Relaxed structures: Zr3TaC2N2

One point defect at a time was put into Zr3TaC2N2: C vacancy; N vacancy. The perfect cell has 32 atoms. Its lattice was held, and the atoms relaxed.

Zr3TaC2N2 (R-3m), relaxed in r2SCAN+SOC:
{"group": "R-3m", "cell": {"a": 3.24, "c": 31.771}, "sites": [["C", "6c", 0, 0, 0.1271], ["N", "6c", 0, 0, 0.3745], ["Ta", "3b", 0, 0, 0.5], ["Zr", "3a", 0, 0, 0], ["Zr", "6c", 0, 0, 0.2482]]}

A neutral C vacancy in Zr3TaC2N2 (R-3m), 32-atom cell, relaxed in r2SCAN:
{"group": "R3m", "cell": {"a": 6.479, "c": 31.778}, "sites": [["C", "3a", 0, 0, 0.8724], ["C", "9b", 0.0005, 0.5003, 0.127], ["C", "9b", 0.0016, 0.5008, 0.8725], ["N", "3a", 0, 0, 0.3756], ["N", "3a", 0, 0, 0.6254], ["N", "9b", 0.0013, 0.5006, 0.3742], ["N", "9b", 0.1667, 0.3335, 0.9591], ["Ta", "3a", 0, 0, 0.4995], ["Ta", "9b", 0.0141, 0.507, 0.5013], ["Zr", "3a", 0, 0, 0.0007], ["Zr", "3a", 0, 0, 0.247], ["Zr", "3a", 0, 0, 0.7523], ["Zr", "9b", 0.0013, 0.5006, 0.2481], ["Zr", "9b", 0.1668, 0.3335, 0.334], ["Zr", "9b", 0.1698, 0.3396, 0.0838]]}

A neutral C vacancy in Zr3TaC2N2 (R-3m), 32-atom cell, relaxed in PBEsol:
{"group": "R3m", "cell": {"a": 6.433, "c": 31.556}, "sites": [["C", "3a", 0, 0, 0.3724], ["C", "9b", 0.0004, 0.5002, 0.627], ["C", "9b", 0.0015, 0.5008, 0.3725], ["N", "3a", 0, 0, 0.1253], ["N", "3a", 0, 0, 0.8759], ["N", "9b", 0.0003, 0.5002, 0.8745], ["N", "9b", 0.1668, 0.3336, 0.4589], ["Ta", "3a", 0, 0, 0.9995], ["Ta", "9b", 0.0133, 0.5067, 0.0012], ["Zr", "3a", 0, 0, 0.2519], ["Zr", "3a", 0, 0, 0.5005], ["Zr", "3a", 0, 0, 0.7476], ["Zr", "9b", 0.0011, 0.5006, 0.7484], ["Zr", "9b", 0.1668, 0.3336, 0.8339], ["Zr", "9b", 0.17, 0.3401, 0.5835]]}

A neutral C vacancy in Zr3TaC2N2 (R-3m), 32-atom cell, relaxed in r2SCAN+SOC:
{"group": "R3m", "cell": {"a": 6.479, "c": 31.771}, "sites": [["C", "3a", 0, 0, 0.1276], ["C", "9b", 0.1669, 0.3339, 0.2063], ["C", "9b", 0.1675, 0.3349, 0.4608], ["N", "3a", 0, 0, 0.3746], ["N", "3a", 0, 0, 0.6244], ["N", "9b", 0.0001, 0.5, 0.3742], ["N", "9b", 0.1673, 0.3346, 0.9592], ["Ta", "3a", 0, 0, 0.5005], ["Ta", "9b", 0.1737, 0.3474, 0.8321], ["Zr", "3a", 0, 0, 0.2477], ["Zr", "3a", 0, 0, 0.753], ["Zr", "3a", 0, 0, 0.9993], ["Zr", "9b", 0.0002, 0.5001, 0.9994], ["Zr", "9b", 0.0063, 0.5031, 0.2495], ["Zr", "9b", 0.1673, 0.3346, 0.0852]]}

A neutral N vacancy in Zr3TaC2N2 (R-3m), 32-atom cell, relaxed in r2SCAN:
{"group": "R3m", "cell": {"a": 6.479, "c": 31.778}, "sites": [["C", "3a", 0, 0, 0.3729], ["C", "3a", 0, 0, 0.6267], ["C", "9b", 0.1667, 0.3334, 0.9606], ["C", "9b", 0.1668, 0.3335, 0.7064], ["N", "3a", 0, 0, 0.1251], ["N", "9b", 0.0001, 0.5, 0.8746], ["N", "9b", 0.0016, 0.5008, 0.125], ["Ta", "3a", 0, 0, 0.9998], ["Ta", "9b", 0.0023, 0.5011, 0.9997], ["Zr", "3a", 0, 0, 0.2513], ["Zr", "3a", 0, 0, 0.5006], ["Zr", "3a", 0, 0, 0.7481], ["Zr", "9b", 0.0072, 0.5036, 0.2525], ["Zr", "9b", 0.1671, 0.3342, 0.082], ["Zr", "9b", 0.1698, 0.3396, 0.8328]]}

A neutral N vacancy in Zr3TaC2N2 (R-3m), 32-atom cell, relaxed in PBEsol:
{"group": "R3m", "cell": {"a": 6.433, "c": 31.556}, "sites": [["C", "3a", 0, 0, 0.373], ["C", "3a", 0, 0, 0.6266], ["C", "9b", 0.0002, 0.5001, 0.6272], ["C", "9b", 0.1667, 0.3335, 0.7063], ["N", "3a", 0, 0, 0.1252], ["N", "9b", 0.0003, 0.5001, 0.125], ["N", "9b", 0.1667, 0.3334, 0.2081], ["Ta", "3a", 0, 0, 0.9998], ["Ta", "9b", 0.0019, 0.501, 0.9998], ["Zr", "3a", 0, 0, 0.251], ["Zr", "3a", 0, 0, 0.5005], ["Zr", "3a", 0, 0, 0.7485], ["Zr", "9b", 0.0076, 0.5038, 0.2522], ["Zr", "9b", 0.167, 0.3341, 0.0822], ["Zr", "9b", 0.1705, 0.3411, 0.8326]]}

A neutral N vacancy in Zr3TaC2N2 (R-3m), 32-atom cell, relaxed in r2SCAN+SOC:
{"group": "R3m", "cell": {"a": 6.479, "c": 31.771}, "sites": [["C", "3a", 0, 0, 0.3733], ["C", "3a", 0, 0, 0.6271], ["C", "9b", 0.0001, 0.5, 0.3727], ["C", "9b", 0.0002, 0.5001, 0.627], ["N", "3a", 0, 0, 0.8749], ["N", "9b", 0.1667, 0.3334, 0.4587], ["N", "9b", 0.1675, 0.3349, 0.2084], ["Ta", "3a", 0, 0, 0.0002], ["Ta", "9b", 0.1678, 0.3356, 0.3336], ["Zr", "3a", 0, 0, 0.2519], ["Zr", "3a", 0, 0, 0.4994], ["Zr", "3a", 0, 0, 0.7487], ["Zr", "9b", 0.0008, 0.5004, 0.2513], ["Zr", "9b", 0.0063, 0.5031, 0.5005], ["Zr", "9b", 0.1703, 0.3406, 0.0809]]}
